Relaxed crystal structures

SrCeCu2O4 (C2/m), relaxed in r2SCAN+U:
{"group": "C2/m", "cell": {"a": 11.635, "b": 3.714, "c": 6.491, "beta": 101.08}, "sites": [["Ce", "2a", 0, 0, 0], ["Sr", "2d", 0, 0.5, 0.5], ["Cu", "4i", 0.2486, 0, 0.7967], ["O", "4i", 0.0901, 0, 0.7326], ["O", "4i", 0.5931, 0, 0.1732]]}

CuAmO2 (R-3m), relaxed in r2SCAN+U:
{"group": "R-3m", "cell": {"a": 3.718, "c": 16.881}, "sites": [["Cu", "3a", 0, 0, 0], ["Am", "3b", 0, 0, 0.5], ["O", "6c", 0, 0, 0.1075]]}

CuCmO2 (R-3m), relaxed in r2SCAN+U:
{"group": "R-3m", "cell": {"a": 3.685, "c": 17.192}, "sites": [["Cu", "3a", 0, 0, 0], ["Cm", "3b", 0, 0, 0.5], ["O", "6c", 0, 0, 0.1057]]}

CuCmO2 (P63/mmc), relaxed in r2SCAN+U:
{"group": "P6_3/mmc", "cell": {"a": 3.685, "c": 11.46}, "sites": [["Cu", "2c", "1/3", "2/3", 0.25], ["Cm", "2a", 0, 0, 0], ["O", "4f", "1/3", "2/3", 0.0914]]}

LaCeCuO4 (P3m1), relaxed in r2SCAN+U:
{"group": "P3m1", "cell": {"a": 3.855, "c": 8.81}, "sites": [["Ce", "1b", "1/3", "2/3", 0.17], ["La", "1c", "2/3", "1/3", 0.8114], ["Cu", "1a", 0, 0, 0.4868], ["O", "1a", 0, 0, 0.2815], ["O", "1a", 0, 0, 0.691], ["O", "1c", "2/3", "1/3", 0.1007], ["O", "1b", "1/3", "2/3", 0.9224]]}

LaCu2CmO4 (R-3m), relaxed in r2SCAN+U:
{"group": "R-3m", "cell": {"a": 3.771, "c": 34.174}, "sites": [["La", "3a", 0, 0, 0], ["Cm", "3b", 0, 0, 0.5], ["Cu", "6c", 0, 0, 0.2491], ["O", "6c", 0, 0, 0.196], ["O", "6c", 0, 0, 0.3022]]}

SrCeCu2O4 (P2/m), relaxed in r2SCAN+U:
{"group": "P2/m", "cell": {"a": 6.474, "b": 3.722, "c": 6.108, "beta": 111.51}, "sites": [["Ce", "1a", 0, 0, 0], ["Sr", "1e", 0.5, 0.5, 0], ["Cu", "1g", 0.5, 0, 0.5], ["Cu", "1f", 0, 0.5, 0.5], ["O", "2m", 0.3616, 0, 0.1829], ["O", "2n", 0.9213, 0.5, 0.1843]]}

KCuIn2O4 (P-3m1), relaxed in r2SCAN+U:
{"group": "P-3m1", "cell": {"a": 3.305, "c": 11.915}, "sites": [["Cu", "1a", 0, 0, 0], ["K", "1b", 0, 0, 0.5], ["In", "2d", "1/3", "2/3", 0.2435], ["O", "2c", 0, 0, 0.1549], ["O", "2d", "1/3", "2/3", 0.6608]]}

CaCeCu2O4 (C2/m), relaxed in r2SCAN+U:
{"group": "C2/m", "cell": {"a": 11.603, "b": 3.635, "c": 6.161, "beta": 100.86}, "sites": [["Ce", "2a", 0, 0, 0], ["Ca", "2d", 0, 0.5, 0.5], ["Cu", "4i", 0.2478, 0, 0.7754], ["O", "4i", 0.0889, 0, 0.7144], ["O", "4i", 0.593, 0, 0.1864]]}
